Relaxed crystal structures

TaPd (P4/nmm), relaxed in PBEsol:
{"group": "P4/nmm", "origin": 2, "cell": {"a": 3.278, "c": 5.997}, "sites": [["Ta", "2c", 0.25, 0.25, 0.1446], ["Pd", "2c", 0.25, 0.25, 0.6299]]}
